Relaxed structures: amorphous SiO2/HfO2 with an oxide layer of 50% Nb and 50% Sr

Each slab has the added oxide between SiO2 below and HfO2 above. Learned potentials melted, quenched and relaxed it. DFT then relaxed only its middle, for up to 12 steps.

A slab (Hf24Nb4O110Si24Sr4), relaxed in r2SCAN:
166
Lattice="10.5 0 0 0 10.5 0 0 0 30" pbc="T T F"
O 3.78 10.468 5.492
O 1.109 0.936 5.571
O 9.047 0.356 5.782
O 6.567 9.819 5.751
O 8.426 7.992 5.909
Si 2.573 0.771 6.252
Si 8.095 9.594 6.283
Si 10.237 1.318 6.406
O 10.096 2.97 6.416
O 6.473 6.124 6.408
Si 5.128 10.182 6.416
O 3.135 2.263 6.59
O 8.878 5.301 6.655
Si 7.968 6.648 6.765
O 5.051 3.951 6.936
O 5.435 1.147 7.098
O 4.681 8.892 7.302
Si 4.541 2.48 7.386
Si 9.962 4.317 7.378
Si 5.628 5.337 7.559
O 0.673 5.413 7.658
O 2.347 10.496 7.687
O 8.275 9.634 7.896
O 10.433 0.871 7.961
O 2.32 7.533 8.076
O 4.578 6.407 8.166
O 7.896 7.128 8.334
Si 3.906 7.888 8.315
O 10.276 7.886 8.539
Si 0.96 6.769 8.552
Si 1.273 0.52 8.792
O 9.624 3.639 8.825
O 6.603 4.826 8.757
Si 8.754 8.41 8.848
O 4.354 2.448 8.993
O 1.89 1.822 9.517
O 8.291 1.48 9.887
O 4.028 8.397 9.865
O 0.888 9.935 9.905
O 1.131 6.197 10.044
Si 9.054 2.835 10.14
Si 3.217 2.506 10.183
Si 7.074 5.113 10.312
O 8.335 8.815 10.331
O 2.721 4.053 10.571
Sr 6.715 0.198 10.758
O 8.028 3.914 10.806
O 7.867 6.449 10.768
Si 1.978 5.37 11.129
O 5.677 5.025 11.161
O 10.233 2.607 11.317
O 3.823 1.744 11.436
Si 3.506 8.065 11.385
Si 0.757 9.489 11.456
O 3.05 6.517 11.68
Si 8.666 7.628 11.66
O 10.237 8.277 11.659
O 2.288 9.025 11.838
O 0.923 4.991 12.319
O 4.818 8.352 12.303
O 0.264 0.237 12.372
O 7.454 8.393 12.55
Si 10.142 1.704 12.676
Si 5.516 4.813 12.761
O 9.197 6.547 12.86
O 8.513 1.711 13.043
O 6.534 3.601 13.176
Si 6.094 7.835 13.217
O 4.071 4.486 13.328
Si 10.147 5.364 13.294
O 5.983 6.237 13.444
Sr 3.081 2.357 13.59
O 9.116 4.166 13.694
Si 7.934 3.078 13.759
O 0.424 2.211 14.03
Sr 3.09 6.271 14.605
O 5.916 8.508 14.649
O 0.538 5.663 14.665
O 1.986 8.418 14.896
O 2.302 0.904 15.297
O 7.52 2.585 15.271
O 4.656 2.77 16.035
Hf 0.692 1.986 16.104
Nb 2.009 9.71 16.094
O 6.533 0.088 16.336
O 2.027 3.52 16.343
O 0.241 10.475 16.362
Nb 6.23 1.89 16.475
O 9.846 3.684 16.507
Nb 0.2 5.372 16.528
O 4.336 7.09 16.539
Hf 5.562 8.671 16.552
O 3.956 9.951 16.622
O 9.293 6.536 16.669
O 1.812 5.957 17.435
Sr 8.732 10.311 17.732
Hf 3.396 3.18 17.773
O 7.189 8.166 17.892
O 2.231 1.392 18.023
O 7.372 2.149 17.98
O 2.124 8.862 18.046
O 10.142 1.868 18.181
O 4.869 1.608 18.282
O 4.436 4.929 18.329
O 7.535 5.135 18.364
Hf 3.574 6.813 18.392
O 9.882 8.361 18.426
O 10.056 5.192 18.574
O 4.72 8.629 18.593
Hf 8.858 3.469 18.681
Nb 8.73 6.855 18.667
Hf 3.585 10.401 18.703
O 2.099 3.559 19.398
O 7.275 10.392 19.689
Hf 0.906 1.573 19.758
Hf 6.037 4.993 19.821
Hf 0.862 8.693 19.793
Hf 6.241 1.661 19.887
Hf 1.056 5.192 19.931
O 2.136 6.898 19.908
Hf 6.297 8.661 19.869
O 7.487 6.982 20.12
O 2.147 10.381 20.108
O 7.463 3.321 20.161
O 4.893 6.731 20.196
O 10.175 10.412 20.22
O 4.927 3.328 20.335
O 10.171 3.335 20.315
O 10.086 6.86 20.328
O 4.855 10.447 20.342
O 0.78 1.614 21.949
O 0.783 5.11 21.947
O 0.782 8.611 21.949
O 6.033 1.615 21.955
O 6.032 5.116 21.955
O 6.035 8.611 21.953
O 8.753 1.615 22.142
O 3.506 5.118 22.149
O 8.755 5.118 22.142
O 8.757 8.615 22.143
O 3.507 1.617 22.151
O 3.505 8.619 22.151
Hf 4.621 3.369 22.44
Hf 9.87 3.366 22.429
Hf 4.619 6.869 22.441
Hf 9.871 6.866 22.43
Hf 4.621 10.367 22.442
Hf 9.87 10.367 22.431
Hf 2.034 1.616 23.535
Hf 7.287 1.614 23.537
Hf 2.033 5.114 23.535
Hf 7.288 5.116 23.536
Hf 2.032 8.615 23.537
Hf 7.289 8.613 23.537
O 0.74 3.366 23.903
O 5.994 3.369 23.912
O 0.74 6.866 23.904
O 5.993 6.871 23.911
O 0.741 10.366 23.904
O 5.995 10.365 23.912
O 3.182 3.366 23.963
O 8.434 3.366 23.955
O 3.179 6.866 23.964
O 8.437 6.864 23.96
O 3.181 10.367 23.966
O 8.436 10.365 23.958

A slab (Hf24Nb4O110Si24Sr4), relaxed in r2SCAN:
166
Lattice="10.5 0 0 0 10.5 0 0 0 29" pbc="T T F"
O 2.121 7.28 5.045
O 0.8 4.905 5.061
O 0.813 2.128 5.406
O 10.127 7.461 5.416
O 3.674 9.359 5.35
O 4.831 1.484 5.454
O 3.021 3.514 5.521
Si 0.868 6.426 5.628
O 6.137 9.443 5.685
Si 1.425 3.586 5.809
O 0.05 10.174 5.819
Si 4.831 10.38 5.928
Si 3.241 7.932 6.016
Si 4.372 2.923 6.21
O 5.405 4.219 6.194
O 4.287 6.705 6.201
O 6.742 6.724 6.437
Si 9.913 8.779 6.369
Si 0.687 0.964 6.556
O 8.355 8.876 6.599
Si 6.857 8.357 6.681
Si 5.452 5.758 6.808
O 1.055 6.288 7.247
O 2.126 0.716 7.299
O 1.073 3.748 7.384
O 2.691 8.242 7.534
O 4.603 10.493 7.521
O 10.264 1.556 7.78
O 4.023 2.496 7.753
O 0.096 8.623 7.832
Si 1.317 7.613 8.137
Si 3.498 0.993 8.151
O 6.269 8.581 8.167
O 5.309 5.519 8.414
Si 0.381 2.865 8.539
O 9.639 3.48 9.368
O 7.524 4.792 9.505
O 1.542 2.681 9.647
O 3.526 0.711 9.727
O 1.511 7.287 9.684
Si 6.582 8.541 9.724
Si 6.158 5.55 9.797
O 8.116 9.067 9.953
O 6.441 7.05 10.298
Si 8.415 3.76 10.399
O 5.418 9.401 10.425
O 7.45 2.407 10.551
Si 4.396 0.03 10.901
O 1.049 4.985 11.01
Si 1.7 6.452 11.046
Si 1.567 3.39 11.131
O 5.468 4.842 11.124
O 3.279 6.239 11.417
Si 8.795 9.448 11.374
O 3.173 3.571 11.463
O 10.384 9.798 11.583
O 5.329 1.104 11.681
Si 6.901 1.557 11.81
O 7.936 0.258 11.857
O 8.711 4.286 11.867
Si 4.02 4.863 11.853
O 3.219 9.91 11.873
O 0.81 2.572 12.211
O 1.084 7.434 12.191
O 8.475 8.2 12.37
Nb 1.588 9.376 12.631
Sr 9.608 1.52 13.299
O 7.045 2.214 13.267
O 4.284 4.838 13.484
Sr 7.23 4.703 13.62
O 6.154 8.798 13.721
Si 7.691 8.507 13.777
O 1.117 0.189 13.882
O 2.179 8.526 14.218
Sr 0.226 6.693 14.381
O 8.491 9.77 14.515
O 8.227 7.273 14.781
Sr 5.904 0.406 14.854
Si 3.777 4.273 14.938
O 9.77 3.234 14.986
O 2.348 3.509 14.956
O 4.961 3.243 15.391
Hf 1.656 9.888 15.724
Nb 0.711 3.217 15.993
O 3.714 5.473 16.024
O 0.146 8.635 15.971
O 7.031 4.772 16.182
O 3.535 0.161 16.291
O 0.504 5.225 16.251
Hf 8.681 8.702 16.312
O 0.762 1.182 16.408
Si 6.127 3.482 16.536
O 6.752 2.028 16.753
O 7.088 9.815 16.765
O 2.425 7.563 17.42
O 8.736 7.026 17.692
Nb 3.5 6.21 17.808
O 0.512 3.3 17.919
O 5.483 4.086 17.941
O 5.377 6.751 18.044
O 1.787 9.8 18.025
O 5.025 9.368 18.141
O 9.23 9.667 18.131
Nb 3.696 0.211 18.186
O 8.984 1.602 18.212
Hf 0.001 5.551 18.162
Hf 7.139 5.685 18.223
Hf 7.223 0.595 18.285
O 8.791 4.502 18.253
Hf 0.305 0.743 18.533
O 2.103 5.111 18.489
O 5.1 1.399 18.698
O 2.416 1.648 18.788
O 0.224 7.234 19.391
Hf 1.902 8.417 19.597
Hf 8.944 8.355 19.609
Hf 5.509 3.124 19.735
Hf 8.978 3.052 19.668
Hf 1.818 3.366 19.658
O 3.563 7.161 19.732
O 7.231 7.19 19.724
Hf 5.419 8.186 19.66
O 7.223 2.026 19.914
O 6.985 4.577 20.047
O 7.141 9.718 19.968
O 0.182 1.983 20.113
O 3.704 4.041 20.143
O 0.095 4.572 20.119
O 0.219 9.733 20.136
O 3.499 9.777 20.083
O 1.886 3.328 21.754
O 5.383 3.329 21.756
O 8.885 3.324 21.758
O 1.885 8.576 21.77
O 5.383 8.577 21.77
O 8.884 8.573 21.769
O 1.885 0.602 21.957
O 5.388 0.602 21.96
O 8.886 0.597 21.962
O 1.885 5.854 21.955
O 5.39 5.854 21.96
O 8.887 5.852 21.956
Hf 0.136 4.739 22.24
Hf 3.636 4.742 22.24
Hf 7.138 4.74 22.243
Hf 0.137 9.987 22.253
Hf 3.636 9.989 22.253
Hf 7.135 9.987 22.256
Hf 1.887 2.078 23.339
Hf 5.386 2.078 23.341
Hf 8.887 2.073 23.342
Hf 1.886 7.321 23.349
Hf 8.887 7.32 23.349
Hf 5.388 7.323 23.351
O 0.139 3.368 23.711
O 3.632 3.37 23.711
O 7.132 3.366 23.713
O 0.136 8.615 23.725
O 3.635 8.615 23.725
O 7.131 8.614 23.727
O 0.136 0.929 23.772
O 3.636 0.931 23.77
O 7.136 0.928 23.775
O 0.135 6.174 23.771
O 3.636 6.175 23.769
O 7.141 6.173 23.774

A slab (Hf24Nb4O110Si24Sr4), relaxed in r2SCAN:
166
Lattice="10.5 0 0 0 10.5 0 0 0 29" pbc="T T F"
O 8.537 1.519 5.108
O 7.627 9.33 5.144
O 7.318 6.586 5.21
O 9.685 7.836 5.34
O 8.149 4.062 5.383
O 0.241 3.421 5.451
O 1.026 5.926 5.614
Si 7.677 0.293 5.839
Si 9.214 2.897 5.767
O 5.529 4.662 5.755
Si 8.112 7.9 5.774
Si 7.079 5.138 5.944
O 2.837 4.144 6.002
Si 0.442 7.311 6.193
O 6.146 0.677 6.272
Si 1.261 4.443 6.252
O 1.574 8.473 6.459
Si 4.309 4.074 6.68
O 4.557 2.524 6.993
O 8.451 0.153 7.256
O 9.367 2.627 7.365
O 7.882 7.853 7.395
O 7.405 5.312 7.536
Si 5.653 1.527 7.591
O 10.353 6.924 7.643
O 3.285 7.091 7.756
Si 2.449 8.462 7.842
O 0.984 4.418 7.871
Si 8.473 1.536 8.125
O 4.376 4.827 8.115
O 7.002 2.208 8.195
O 3.362 9.729 8.19
Si 7.291 6.694 8.384
O 5.745 7.101 8.533
Si 4.351 6.326 8.691
O 5.173 0.721 8.876
Si 0.144 7.46 9.142
O 1.521 8.299 9.146
Si 3.699 0.308 9.331
O 9.207 0.935 9.433
O 2.705 1.569 9.45
Si 0.7 4.531 9.493
O 9.597 8.628 9.577
O 7.919 6.54 9.837
O 0.371 6.078 9.955
O 9.984 3.68 10.201
O 2.047 4.013 10.212
Si 9.666 10.1 10.226
O 3.894 6.39 10.252
Si 2.818 2.673 10.687
O 3.815 10.11 10.771
O 0.685 10.377 10.781
O 4.291 2.886 11.158
Si 7.675 6.25 11.429
O 8.726 10.076 11.534
O 7.939 4.61 11.585
Si 9.294 3.665 11.698
O 6.02 6.272 11.745
Si 4.419 6.621 11.759
O 1.907 1.975 11.927
O 8.668 2.161 11.981
Si 1.25 0.525 12.132
O 4.13 8.092 12.333
Si 3.824 9.655 12.289
O 8.585 7.102 12.361
Sr 5.765 3.819 12.61
Si 8.89 0.711 12.661
O 10.2 4.118 12.932
O 3.685 5.652 12.853
O 2.323 10.03 12.911
O 0.001 0.699 13.201
O 4.926 10.39 13.201
O 7.965 0.187 13.851
Sr 9.741 6.223 14.167
O 7.503 2.99 14.255
Si 2.915 5.973 14.346
O 1.788 7.129 14.362
O 4.879 2.536 14.503
O 7.183 5.83 14.521
Nb 5.277 0.861 14.815
Sr 0.683 2.959 14.797
O 2.408 4.609 15
O 4.281 6.634 15.143
O 6.648 8.466 15.503
Sr 1.504 9.206 15.53
Nb 6.094 6.661 15.637
Hf 8.223 9.832 15.647
O 3.889 0.463 15.956
O 6.809 1.035 15.992
Nb 7.305 3.242 15.959
O 9.041 4.192 16.047
O 9.733 0.659 16.059
O 9.542 8.207 16.056
O 5.934 4.561 16.444
O 8.229 2.603 17.742
O 3.052 2.654 17.693
O 5.827 6.756 17.659
O 2.899 9.41 17.723
O 8.234 9.676 17.739
O 5.539 2.494 17.834
O 0.288 2.703 17.814
O 0.327 6.235 17.819
O 8.376 6.253 17.752
Hf 4.257 4.27 17.938
O 3.265 6.143 17.872
O 0.257 9.565 17.921
Hf 4.205 0.845 18.023
O 5.433 9.646 17.962
Hf 9.572 0.939 18.066
Hf 9.517 4.457 18.059
Nb 9.529 7.869 18.052
Hf 4.21 7.938 18.304
Hf 6.882 2.609 19.343
Hf 1.678 2.651 19.3
Hf 1.729 6.093 19.34
Hf 6.95 6.209 19.293
Hf 6.884 9.712 19.342
Hf 1.637 9.601 19.372
O 2.79 0.845 19.461
O 8.052 0.913 19.548
O 2.822 4.341 19.525
O 8.034 4.419 19.468
O 8.118 7.962 19.486
O 5.502 4.51 19.588
O 0.233 7.864 19.742
O 2.789 7.867 19.749
O 0.3 0.905 19.766
O 5.508 0.914 19.799
O 0.301 4.427 19.765
O 5.552 7.882 19.857
O 6.665 2.654 21.442
O 6.663 6.159 21.444
O 6.662 9.665 21.44
O 1.417 2.65 21.463
O 1.416 6.154 21.465
O 1.417 9.656 21.464
O 4.136 2.657 21.646
O 9.39 2.651 21.65
O 4.133 6.158 21.642
O 4.134 9.658 21.644
O 9.39 9.654 21.648
O 9.39 6.155 21.653
Hf 0.008 0.903 21.945
Hf 5.253 0.908 21.925
Hf 0.005 4.403 21.947
Hf 5.252 4.408 21.925
Hf 0.006 7.906 21.947
Hf 5.251 7.909 21.923
Hf 2.672 2.654 23.044
Hf 7.913 2.652 23.031
Hf 2.672 6.155 23.045
Hf 7.913 6.156 23.032
Hf 2.672 9.655 23.045
Hf 7.913 9.656 23.029
O 1.377 0.907 23.422
O 6.621 0.912 23.401
O 1.375 4.405 23.422
O 6.62 4.41 23.399
O 1.376 7.907 23.422
O 6.621 7.915 23.394
O 3.821 0.904 23.462
O 9.063 0.902 23.463
O 3.819 4.407 23.46
O 9.059 4.402 23.463
O 3.82 7.905 23.461
O 9.06 7.906 23.465

A slab (Hf24Nb4O110Si24Sr4), relaxed in r2SCAN:
166
Lattice="10.5 0 0 0 10.5 0 0 0 29" pbc="T T F"
O 0.289 7.352 5.086
O 8.168 8.371 5.084
O 7.539 0.433 5.244
O 5.524 9.154 5.216
O 8.546 5.795 5.294
O 2.95 8.216 5.291
O 7.878 3.098 5.62
Si 9.219 7.242 5.619
Si 7.068 9.426 5.686
O 3.415 0.221 5.946
Si 4.06 9.236 5.945
O 9.895 1.526 6.013
O 10.325 4.081 5.991
Si 1.636 7.568 6.012
Si 8.265 1.59 6.121
O 1.94 2.366 6.139
Si 8.732 4.411 6.112
Si 0.412 2.685 6.556
O 2.099 6.208 6.785
Si 2.875 1.327 6.99
O 9.375 7.399 7.236
O 1.203 8.597 7.202
O 7.112 9.356 7.318
O 4.313 8.902 7.496
O 4.19 2.051 7.636
O 7.849 1.303 7.7
O 8.316 4.594 7.656
O 9.588 9.929 7.95
Si 10.303 8.498 7.999
O 1.874 0.763 8.18
O 0.317 2.795 8.185
O 5.764 4.244 8.185
O 3.12 4.274 8.21
Si 2.657 5.803 8.259
Si 8.041 10.284 8.285
Si 4.426 3.384 8.539
O 3.954 6.67 8.715
Si 7.255 4.28 8.845
Si 4.25 8.242 8.942
Si 1.05 1.753 9.209
O 1.452 5.901 9.355
O 0.003 8.084 9.539
O 5.663 8.266 9.698
O 7.261 2.917 9.779
O 3.053 8.911 9.8
O 7.633 10.024 9.798
O 7.549 5.507 9.866
O 4.678 3.184 10.148
O 10.438 1.103 10.174
O 2.166 2.38 10.216
Si 0.655 6.874 10.365
Si 6.822 8.893 10.63
Si 6.034 2.491 10.788
O 5.646 0.949 10.982
O 9.932 6.083 11.143
O 7.929 7.784 11.058
Si 8.24 6.198 11.159
Si 2.47 8.93 11.332
O 1.746 7.413 11.475
O 1.252 9.916 11.572
Si 0.166 0.633 11.744
Si 2.485 2.355 11.832
O 6.166 9.364 12.01
Si 4.879 0.106 12.246
O 6.328 3.206 12.213
O 3.748 9.317 12.234
O 3.611 1.304 12.35
O 2.716 3.822 12.431
O 9.353 0.292 12.497
O 1.069 1.806 12.517
O 7.596 5.594 12.485
Sr 4.618 5.268 12.611
Sr 0.823 5.157 13.292
Nb 7.581 3.793 13.635
O 5.544 0.445 13.733
O 9.342 3.846 13.664
Sr 7.916 9.563 13.75
O 2.974 6.258 13.99
O 6.281 4.892 14.708
O 7.224 2.401 14.79
O 9.529 8.141 14.802
Sr 2.313 1.488 15.128
O 1.853 8.319 15.081
O 4.669 2.814 15.383
Nb 5.809 1.085 15.522
Nb 2.478 6.631 15.739
Si 5.296 4.228 15.829
O 1.042 5.392 15.789
O 0.522 0.105 15.987
O 4.185 0.271 16.041
Nb 0.206 8.739 15.998
O 7.27 10.478 15.951
O 4.081 5.261 16.072
O 5.956 4.185 17.349
O 0.927 7.424 17.311
O 3.335 7.219 17.445
O 5.951 1.52 17.603
O 9.47 9.354 17.626
O 9.198 4.178 17.68
O 2.232 1.742 17.756
O 9.1 6.671 17.793
O 2.29 9.655 17.84
O 9.308 1.39 17.911
Hf 0.342 5.405 17.902
O 5.969 6.669 17.933
Hf 7.658 0.06 18.029
O 5.803 9.538 17.959
Hf 4.056 0.087 18.14
O 2.311 4.721 18.084
Hf 0.604 0.305 18.191
Hf 7.586 5.436 18.223
Hf 4.228 5.494 18.182
Hf 2.28 8.053 19.178
Hf 5.853 2.662 19.314
Hf 9.275 2.816 19.309
Hf 2.284 3.014 19.328
Hf 9.416 8.017 19.315
O 4.239 3.886 19.447
Hf 5.824 8.097 19.366
O 7.469 3.909 19.549
O 0.453 3.958 19.45
O 7.696 9.126 19.478
O 4.002 9.135 19.594
O 0.568 9.245 19.588
O 7.502 1.342 19.743
O 4.15 1.384 19.721
O 0.595 6.624 19.688
O 0.612 1.511 19.811
O 4.05 6.653 19.817
O 7.629 6.622 19.853
O 5.83 2.55 21.442
O 9.334 2.548 21.442
O 2.334 2.553 21.444
O 2.326 7.801 21.438
O 5.833 7.799 21.44
O 9.335 7.798 21.44
O 2.333 0.027 21.635
O 5.833 0.023 21.632
O 9.333 0.023 21.631
O 2.332 5.275 21.633
O 5.833 5.273 21.634
O 9.333 5.27 21.629
Hf 0.584 1.143 21.925
Hf 4.084 1.144 21.926
Hf 7.583 1.141 21.924
Hf 0.582 6.393 21.922
Hf 4.082 6.391 21.922
Hf 7.584 6.39 21.922
Hf 2.332 3.807 23.026
Hf 5.832 3.805 23.025
Hf 9.333 3.806 23.024
Hf 2.331 9.055 23.023
Hf 5.832 9.056 23.022
Hf 9.333 9.055 23.023
O 0.583 2.515 23.398
O 4.083 2.516 23.399
O 7.582 2.514 23.394
O 0.582 7.764 23.396
O 4.079 7.765 23.389
O 7.584 7.764 23.392
O 0.581 4.957 23.451
O 4.082 4.957 23.451
O 7.584 4.956 23.452
O 0.582 10.206 23.452
O 4.083 10.206 23.452
O 7.582 10.205 23.451

A slab (Hf24Nb4O110Si24Sr4), relaxed in r2SCAN:
166
Lattice="10.5 0 0 0 10.5 0 0 0 30" pbc="T T F"
O 8.62 4.161 5.478
O 0.747 5.16 5.636
O 5.714 4.137 5.67
O 2.702 7.331 5.763
O 5.277 7.773 5.95
O 3.892 2.138 6.098
Si 7.195 4.681 6.148
O 7.341 6.293 6.087
Si 10.064 4.243 6.298
O 3.81 9.864 6.275
O 3.202 4.806 6.386
Si 2.022 5.938 6.353
Si 4.367 3.67 6.521
Si 3.845 8.242 6.518
O 0.061 2.708 6.647
O 7.486 8.92 6.736
Si 6.628 7.547 6.804
O 9.301 0.423 6.916
Si 3.911 0.792 7.056
O 9.757 8.275 7.649
Si 8.727 9.537 7.567
O 7.202 4.192 7.686
O 9.688 4.899 7.749
O 1.394 6.51 7.735
Si 9.943 1.676 7.771
O 2.667 0.768 8.066
O 5.21 1.019 8.052
O 4.679 3.568 8.11
O 3.847 7.892 8.122
O 6.277 7.185 8.37
Si 0.535 7.675 8.456
Si 8.517 4.153 8.606
O 8.979 2.593 8.723
O 1.433 8.998 8.7
O 0.371 0.977 8.902
Si 5.148 2.332 9.039
O 8.257 10.079 9.018
Si 1.675 0.043 9.104
Si 4.896 7.31 9.228
O 4.321 5.963 9.785
O 0.028 6.956 9.824
O 6.47 2.608 9.903
Sr 2.46 4.799 10.049
O 8.311 4.368 10.146
O 4.056 2.346 10.287
O 5.109 8.368 10.446
O 2.242 0.077 10.533
Si 8.241 0.006 10.639
Si 7.712 3.001 10.898
O 8.49 1.585 11.03
O 6.731 10.214 11.175
Si 10.245 6.468 11.405
O 9.458 9.752 11.414
O 0.673 5.178 11.657
O 8.64 6.274 11.725
Si 5.475 9.309 11.688
Si 4.112 2.525 11.934
Si 2.589 0.176 12.074
O 4.082 10.056 12.138
O 3.957 4.133 12.231
O 7.557 3.721 12.327
O 0.301 7.706 12.305
O 2.689 1.798 12.357
Si 7.721 5.334 12.733
Si 10.4 9.234 12.675
O 6.132 5.799 12.772
O 1.343 10.031 12.83
O 5.251 1.953 12.895
O 5.986 8.657 13.097
Si 4.748 5.165 13.388
Sr 1.653 4.211 13.788
O 3.532 6.067 13.868
O 8.523 5.41 14.106
O 9.667 9.337 14.073
O 5.238 4.168 14.602
Nb 4.708 1.815 14.839
Nb 6.145 9.233 14.907
O 3.077 2.45 14.955
O 4.546 10.42 14.961
O 7.011 0.496 15.162
O 0.268 3.935 15.684
O 7.753 8.485 15.722
O 7.753 3.502 15.798
Sr 2.952 7.461 15.943
O 1.318 9.305 15.868
Hf 9.156 5.086 15.963
O 10.181 6.842 16.036
Hf 9.79 8.742 15.992
O 5.335 8.089 16.087
O 9.655 1.406 16.301
Nb 7.875 1.746 16.349
O 5.569 2.417 16.398
Nb 5.734 4.494 16.562
O 7.088 5.81 16.644
O 4.132 5.479 16.813
Hf 0.593 2.668 17.392
Si 1.448 9.895 17.388
O 1.746 0.967 17.479
Hf 6.944 7.795 17.678
O 9.532 4.28 17.944
O 10.456 9.398 17.91
O 8.005 9.641 18.093
O 7.553 1.914 18.165
O 2.5 9.008 18.227
O 2.147 3.6 18.281
O 5.412 4.086 18.376
O 1.729 6.276 18.476
O 8.845 7.21 18.538
O 5.574 9.138 18.583
Hf 3.416 5.047 18.784
O 10.383 1.993 19.14
Hf 10.383 5.816 19.061
O 6.212 6.706 19.131
Hf 6.685 0.302 19.238
O 4.988 1.389 19.472
Hf 9.354 8.871 19.728
Sr 2.397 1.454 20.014
O 3.64 6.809 20.014
Hf 2.071 8.155 20.042
Hf 8.959 2.977 20.108
Hf 5.747 3.09 20.148
Hf 5.249 8.013 20.206
O 0.187 7.358 20.289
O 3.953 4.081 20.503
O 7.406 4.269 20.485
O 10.466 4.458 20.503
O 0.535 9.778 20.505
O 7.426 1.652 20.585
O 3.696 9.408 20.619
O 7.392 9.36 20.562
O 2.093 3.045 22.206
O 5.592 3.05 22.203
O 9.1 3.045 22.205
O 2.097 8.294 22.213
O 5.596 8.298 22.211
O 9.105 8.293 22.214
O 2.092 0.322 22.409
O 5.594 0.324 22.403
O 9.097 0.32 22.407
O 2.095 5.572 22.406
O 5.596 5.576 22.398
O 9.097 5.573 22.403
Hf 0.346 4.46 22.691
Hf 3.846 4.462 22.687
Hf 7.345 4.463 22.686
Hf 0.346 9.708 22.7
Hf 3.843 9.71 22.696
Hf 7.344 9.711 22.695
Hf 2.093 1.799 23.793
Hf 5.593 1.8 23.787
Hf 9.095 1.797 23.791
Hf 2.096 7.045 23.798
Hf 5.598 7.046 23.793
Hf 9.099 7.044 23.797
O 0.343 0.651 24.221
O 3.844 0.654 24.218
O 7.342 0.653 24.216
O 0.344 3.093 24.167
O 3.843 3.095 24.162
O 7.342 3.093 24.157
O 0.345 5.898 24.219
O 3.849 5.899 24.215
O 7.346 5.9 24.214
O 0.349 8.34 24.176
O 3.845 8.342 24.169
O 7.347 8.342 24.167
